Relaxed structures: P6/mmm YB2(10-11) on Pnma TiSi(210)

6 cells of YB2(10-11) on 2 of TiSi(210), with [10-1-2] along [1-20]; the film is strained by +1.4% and +0.9% in the plane and −0.3% along its normal. The learned potential PET-MAD placed the film on the substrate, for up to three pairs of terminations. DFT then relaxed up to 6 Å on each side of the interface, with the rest of the substrate held and the rest of the film rigid, and the same atoms of each slab alone.

The interface (72 B, 40 Si, 40 Ti and 36 Y atoms), relaxed in r2SCAN+rVV10:
188
Lattice="0 9.7399 0 -9.9762 0 0 0 0 38.4" pbc="T T F"
Si -9.239 1.668 7.109
Si -4.251 1.668 7.109
Si -8.221 6.538 7.108
Si -3.233 6.538 7.108
Ti -8.096 4.033 7.548
Ti -3.108 4.033 7.548
Ti -9.363 8.901 7.546
Ti -4.375 8.901 7.546
Si -5.653 3.433 7.822
Si -0.665 3.433 7.822
Si -6.817 8.303 7.82
Si -1.829 8.303 7.82
Ti -6.835 1.139 7.965
Ti -1.847 1.139 7.965
Ti -5.636 6.01 7.967
Ti -0.648 6.01 7.967
Si -9.316 4.338 9.691
Si -4.328 4.338 9.691
Si -8.144 9.208 9.69
Si -3.156 9.208 9.69
Ti -9.322 1.777 9.777
Ti -4.334 1.777 9.777
Ti -8.137 6.647 9.777
Ti -3.149 6.647 9.777
Ti -6.868 3.752 10.288
Ti -1.88 3.752 10.288
Ti -5.604 8.623 10.288
Ti -0.616 8.623 10.288
Si -6.733 1.203 10.467
Si -1.745 1.203 10.467
Si -5.738 6.073 10.468
Si -0.75 6.073 10.468
Si -8.204 2.121 12.083
Si -3.216 2.121 12.083
Si -9.254 6.991 12.083
Si -4.266 6.991 12.083
Ti -9.337 4.425 12.229
Ti -4.349 4.425 12.229
Ti -8.121 9.295 12.229
Ti -3.133 9.295 12.229
Ti -5.627 1.549 12.72
Ti -0.639 1.549 12.72
Ti -6.843 6.419 12.72
Ti -1.855 6.419 12.72
Si -6.759 3.854 12.891
Si -1.779 3.858 12.854
Si -5.71 8.724 12.892
Si -0.716 8.728 12.855
Si -3.244 4.782 14.517
Si -9.226 9.652 14.516
Ti -3.089 2.216 14.62
Si -8.217 4.771 14.559
Ti -9.381 7.086 14.62
Si -4.253 9.64 14.561
Ti -8.067 2.226 14.688
Ti -4.403 7.096 14.688
Ti -0.658 4.256 15.123
Ti -1.835 9.126 15.124
Si -5.636 1.657 15.239
Si -0.634 1.687 15.219
Ti -5.649 4.248 15.248
Si -6.834 6.528 15.24
Si -1.86 6.556 15.218
Ti -6.821 9.118 15.247
Si -4.285 2.652 16.9
Si -8.186 7.521 16.901
Si -9.294 2.65 17.011
Si -3.174 7.521 17.007
Ti -9.249 0.107 17.12
Ti -3.221 4.977 17.124
Ti -4.325 0.06 17.332
Ti -6.79 1.988 17.337
Ti -1.92 1.972 17.275
Ti -8.143 4.931 17.322
Ti -0.577 6.842 17.276
Ti -5.676 6.859 17.336
Si -0.856 4.351 17.686
Si -1.635 9.221 17.692
Si -5.676 4.357 18.092
Si -6.798 9.226 18.088
B -2.199 0.516 19.378
B -0.319 5.385 19.382
B -8.645 0.406 19.51
B -5.479 0.489 19.502
B -3.847 5.276 19.505
B -7.009 5.357 19.503
Y -3.817 2.672 19.688
Y -8.671 7.542 19.687
Y -0.335 2.613 19.771
Y -2.18 7.484 19.769
Y -7.122 2.709 19.923
Y -5.369 7.579 19.926
B -3.811 9.718 20.147
B -8.679 4.848 20.15
B -2.144 4.777 20.16
B -0.367 9.644 20.161
B -5.425 4.748 20.282
B -7.065 9.619 20.28
B -2.106 3.623 21.636
B -0.408 8.493 21.636
B -5.411 3.623 21.713
B -8.745 3.662 21.679
B -7.078 8.493 21.713
B -3.744 8.531 21.679
Y -2.081 0.911 21.979
Y -0.432 5.781 21.979
Y -8.737 0.92 22.056
Y -5.405 0.929 22.065
Y -7.084 5.799 22.066
Y -3.752 5.79 22.055
B -3.747 3.058 22.438
B -0.435 3.076 22.424
B -8.742 7.928 22.438
B -2.079 7.946 22.424
B -7.068 3.074 22.483
B -5.421 7.944 22.484
B -3.739 1.932 23.944
B -0.431 1.933 23.947
B -8.75 6.802 23.944
B -2.083 6.803 23.947
B -7.078 1.936 23.964
B -5.41 6.806 23.964
Y -8.739 4.083 24.326
Y -5.413 4.083 24.326
Y -2.088 4.083 24.326
Y -7.076 8.953 24.326
Y -3.751 8.953 24.326
Y -0.425 8.953 24.326
B -8.739 1.36 24.71
B -5.413 1.36 24.71
B -2.088 1.36 24.71
B -7.076 6.229 24.71
B -3.751 6.229 24.71
B -0.425 6.229 24.71
B -8.739 0.215 26.23
B -5.413 0.215 26.23
B -2.088 0.215 26.23
B -7.076 5.085 26.23
B -3.751 5.085 26.23
B -0.425 5.085 26.23
Y -7.076 2.362 26.613
Y -3.751 2.362 26.613
Y -0.425 2.362 26.613
Y -8.739 7.232 26.613
Y -5.413 7.232 26.613
Y -2.088 7.232 26.613
B -8.737 4.5 26.985
B -5.412 4.5 26.985
B -2.086 4.5 26.985
B -7.074 9.37 26.985
B -3.749 9.37 26.985
B -0.424 9.37 26.985
B -8.74 3.365 28.555
B -5.414 3.365 28.555
B -2.089 3.365 28.555
B -7.077 8.235 28.555
B -3.752 8.235 28.555
B -0.426 8.235 28.555
Y -8.739 0.623 28.847
Y -5.413 0.623 28.847
Y -2.088 0.623 28.847
Y -7.076 5.493 28.847
Y -3.751 5.493 28.847
Y -0.425 5.493 28.847
B -7.076 2.819 29.282
B -3.75 2.819 29.282
B -0.425 2.819 29.282
B -8.738 7.689 29.282
B -5.413 7.689 29.282
B -2.087 7.689 29.282
B -7.075 1.56 30.831
B -3.749 1.56 30.831
B -0.424 1.56 30.831
B -8.738 6.429 30.831
B -5.412 6.429 30.831
B -2.087 6.429 30.831
B -8.736 1.01 31.284
B -5.41 1.01 31.284
B -2.085 1.01 31.284
Y -8.738 3.706 31.306
Y -5.413 3.706 31.306
Y -2.087 3.706 31.306
B -7.073 5.88 31.284
B -3.748 5.88 31.284
B -0.422 5.88 31.284
Y -7.075 8.576 31.306
Y -3.75 8.576 31.306
Y -0.425 8.576 31.306

The strained slab of P6/mmm YB2(10-11) alone (72 B and 36 Y atoms), relaxed in r2SCAN+rVV10:
108
Lattice="0 9.7399 0 -9.9762 0 0 0 0 25.6" pbc="T T F"
B -8.738 0.44 7.008
B -5.412 0.439 7.009
B -2.087 0.439 7.009
Y -7.075 2.623 7.001
Y -3.749 2.623 7.001
Y -0.424 2.623 7.001
B -7.074 5.309 7.009
B -3.749 5.309 7.008
B -0.424 5.309 7.009
Y -8.738 7.492 7.001
Y -5.412 7.492 7.001
Y -2.087 7.492 7.001
B -8.738 4.774 7.479
B -5.412 4.774 7.48
B -2.087 4.774 7.48
B -7.075 9.644 7.48
B -3.749 9.644 7.479
B -0.424 9.644 7.48
B -8.738 3.54 8.994
B -5.413 3.54 8.994
B -2.087 3.54 8.994
B -7.075 8.41 8.994
B -3.75 8.41 8.994
B -0.424 8.41 8.994
Y -8.738 0.895 9.423
Y -5.412 0.895 9.423
Y -2.087 0.895 9.423
Y -7.075 5.766 9.423
Y -3.75 5.766 9.423
Y -0.424 5.766 9.423
B -7.075 3.006 9.736
B -3.749 3.006 9.735
B -0.424 3.006 9.736
B -8.738 7.876 9.736
B -5.412 7.876 9.736
B -2.087 7.876 9.736
B -7.075 1.88 11.283
B -3.749 1.88 11.283
B -0.424 1.88 11.283
B -8.738 6.75 11.283
B -5.412 6.75 11.283
B -2.087 6.75 11.283
Y -8.738 4.03 11.654
Y -5.412 4.03 11.654
Y -2.087 4.03 11.654
Y -7.075 8.9 11.654
Y -3.75 8.9 11.654
Y -0.424 8.9 11.654
B -8.738 1.306 12.038
B -5.412 1.306 12.038
B -2.087 1.306 12.038
B -7.075 6.176 12.038
B -3.749 6.176 12.038
B -0.424 6.176 12.038
B -8.738 0.162 13.558
B -5.412 0.162 13.558
B -2.087 0.162 13.558
B -7.075 5.032 13.558
B -3.749 5.032 13.558
B -0.424 5.032 13.558
Y -7.075 2.308 13.942
Y -3.75 2.308 13.942
Y -0.424 2.308 13.942
Y -8.738 7.178 13.942
Y -5.412 7.178 13.942
Y -2.087 7.178 13.942
B -8.736 4.447 14.314
B -5.411 4.447 14.314
B -2.085 4.447 14.314
B -7.074 9.317 14.314
B -3.748 9.317 14.314
B -0.423 9.317 14.314
B -8.739 3.312 15.884
B -5.413 3.312 15.884
B -2.088 3.312 15.884
B -7.076 8.182 15.884
B -3.751 8.182 15.884
B -0.425 8.182 15.884
Y -8.738 0.569 16.175
Y -5.412 0.569 16.175
Y -2.087 0.569 16.175
Y -7.075 5.439 16.175
Y -3.75 5.439 16.175
Y -0.424 5.439 16.175
B -7.075 2.765 16.611
B -3.749 2.765 16.611
B -0.424 2.765 16.611
B -8.737 7.635 16.611
B -5.412 7.635 16.611
B -2.087 7.635 16.611
B -7.074 1.506 18.159
B -3.748 1.506 18.159
B -0.423 1.506 18.159
B -8.736 6.376 18.159
B -5.411 6.376 18.159
B -2.086 6.376 18.159
B -8.735 0.957 18.613
B -5.41 0.957 18.613
B -2.084 0.957 18.613
Y -8.737 3.653 18.635
Y -5.412 3.653 18.635
Y -2.086 3.653 18.635
B -7.072 5.827 18.613
B -3.747 5.827 18.613
B -0.421 5.827 18.613
Y -7.074 8.523 18.635
Y -3.749 8.523 18.635
Y -0.423 8.523 18.635
